Relaxed surfaces of Cu2BeSnS4 (I-42m)

Miller indices refer to the conventional cell with roughly a = 5.3 Å, c = 10.7 Å. A slab's termination, or an adsorbate's site, needn't be the most stable one. Unless it was free, the lattice is the bulk crystal's, which may come from another functional.

A (001) slab (3 Be, 6 Cu, 12 S and 3 Sn atoms), relaxed in r2SCAN:
24
Lattice="5.2319 0 0 0 5.2319 0 0 0 30.3391" pbc="T T F"
Cu 0 2.616 8.105
S 3.91 1.019 8.433
S 1.322 4.213 8.433
Be 0 0 9.807
Sn 2.616 2.616 9.793
S 1.169 1.187 11.164
S 4.063 4.045 11.164
Cu 2.616 0 12.479
Cu 0 2.616 12.506
S 3.787 1.439 13.826
S 1.445 3.793 13.826
Sn 0 0 15.17
Be 2.616 2.616 15.17
S 1.445 1.439 16.513
S 3.787 3.793 16.513
Cu 0 2.616 17.833
Cu 2.616 0 17.86
S 4.063 1.187 19.175
S 1.169 4.045 19.175
Be 0 0 20.532
Sn 2.616 2.616 20.546
S 1.322 1.019 21.906
S 3.91 4.213 21.906
Cu 0 2.616 22.234

A (001) slab (3 Be, 6 Cu, 12 S and 3 Sn atoms), relaxed in r2SCAN with the first 8 atoms held:
24
Lattice="5.2319 0 0 0 5.2319 0 0 0 29.0065" pbc="T T F"
Cu 2.616 0 12.493
Cu 0 2.616 12.493
S 4.058 1.174 13.826
S 1.174 4.058 13.826
Be 0 0 15.17
Sn 2.616 2.616 15.17
S 1.174 1.174 16.513
S 4.058 4.058 16.513
Cu 2.616 0 7.48
Cu 0 2.616 7.48
S 3.69 1.542 8.315
S 1.542 3.69 8.315
Be 2.616 2.616 9.825
Sn 0 0 9.856
S 1.513 1.513 11.17
S 3.719 3.719 11.17
Cu 2.616 0 17.906
Cu 0 2.616 17.906
S 3.819 1.413 19.179
S 1.413 3.819 19.179
Be 2.616 2.616 20.547
Sn 0 0 20.692
S 1.462 1.462 21.863
S 3.77 3.77 21.863

A (112) slab (4 Be, 8 Cu, 16 S and 4 Sn atoms), relaxed in r2SCAN with the first 16 atoms held:
32
Lattice="6.507 0 0 0 7.3991 0 0 0 24.3241" pbc="T T F"
S 2.265 3.7 10.183
S 5.401 1.66 10.333
S 5.401 5.739 10.333
S 2.049 0 10.496
Be 0 0 11.097
Cu 3.254 1.85 11.097
Sn 0 3.7 11.097
Cu 3.254 5.549 11.097
S 0.162 0 13.227
S 3.298 2.04 13.377
S 3.298 5.359 13.377
S 6.453 3.7 13.539
Sn 4.404 0 14.141
Cu 1.15 1.85 14.141
Be 4.404 3.7 14.141
Cu 1.15 5.549 14.141
S 4.391 0 7.222
S 1.024 2.023 7.243
S 1.024 5.376 7.243
S 4.106 3.7 7.415
Sn 2.11 0 7.991
Cu 5.33 1.934 7.95
Be 2.117 3.7 7.994
Cu 5.33 5.465 7.95
S 4.501 3.7 16.23
S 1.265 1.745 16.49
S 1.265 5.654 16.49
Be 2.229 0 16.641
S 4.303 0 16.643
Cu 5.584 1.816 16.593
Cu 5.584 5.583 16.593
Sn 2.448 3.7 17.737

A (110) slab (3 Be, 6 Cu, 12 S and 3 Sn atoms), relaxed in r2SCAN with the first 8 atoms held:
24
Lattice="6.507 0 0 -2.3003 6.0869 0 0 0 23.7187" pbc="T T F"
S 3.209 2.279 10.84
Cu 3.254 0 11.029
Cu -1.15 3.043 11.029
S -1.195 5.323 11.219
Be 0 0 12.879
S -0.162 2.13 12.879
Sn 2.103 3.043 12.879
S 2.157 5.485 12.879
S -1.129 5.278 7.157
S 3.012 2.416 7.331
Cu 3.024 0.285 7.799
Cu 5.009 3.157 7.799
Be 2.14 3.018 9.067
Sn -2.24 6.045 9.128
S 0.072 2.404 9.188
S 1.983 5.17 9.188
S -1.212 5.335 14.509
Cu -1.143 3.066 14.791
Cu 0.935 6.073 14.791
S 3.18 2.299 14.951
Be 1.746 3.291 16.174
S 0.001 2.412 16.648
S 1.951 5.233 16.648
Sn -2.098 5.947 16.855

A (111) slab (6 Be, 12 Cu, 24 S and 6 Sn atoms), relaxed in r2SCAN with the first 19 atoms held:
48
Lattice="7.3991 0 0 -3.6995 11.3272 0 0 0 24.5105" pbc="T T F"
Be 0 6.268 10.377
Sn 3.7 6.268 10.377
S 3.7 1.936 10.637
S 0 1.812 10.996
Cu 1.85 3.134 11.251
Cu 5.549 3.134 11.251
S -2.04 10.057 11.687
S 2.04 10.057 11.687
Be 0 0 12.125
Sn 3.7 0 12.125
S 0 6.996 12.385
S 3.7 6.872 12.744
Cu -1.85 8.193 13
Cu 1.85 8.193 13
S 2.04 3.789 13.435
S 5.359 3.789 13.435
Sn 0 5.059 13.874
Be 3.7 5.059 13.874
S 0 0.728 14.133
S 3.7 2.748 7.26
S 0 3.084 7.257
Cu 1.969 3.766 8.099
Cu 5.43 3.766 8.099
S -1.676 11.176 8.157
S 1.676 11.176 8.157
Be 3.7 1.12 8.533
Sn 0 1.079 8.604
S 3.7 8.181 8.949
S 0 7.952 9.233
Cu -1.772 9.274 9.449
Cu 1.772 9.274 9.449
S 1.669 4.993 9.943
S 5.73 4.993 9.943
S 3.7 0.586 14.521
Cu 1.822 1.916 14.837
Cu 5.577 1.916 14.837
Be 0 9.919 15.113
S -1.746 8.932 15.23
S 1.746 8.932 15.23
S 3.7 5.689 15.863
Cu -1.812 6.838 15.921
Cu 1.812 6.838 15.921
Sn 3.7 10.489 16.144
S 0 5.577 16.305
Be 0 3.506 16.871
S 1.735 2.513 17.03
S 5.664 2.513 17.03
Sn 3.7 3.968 17.823
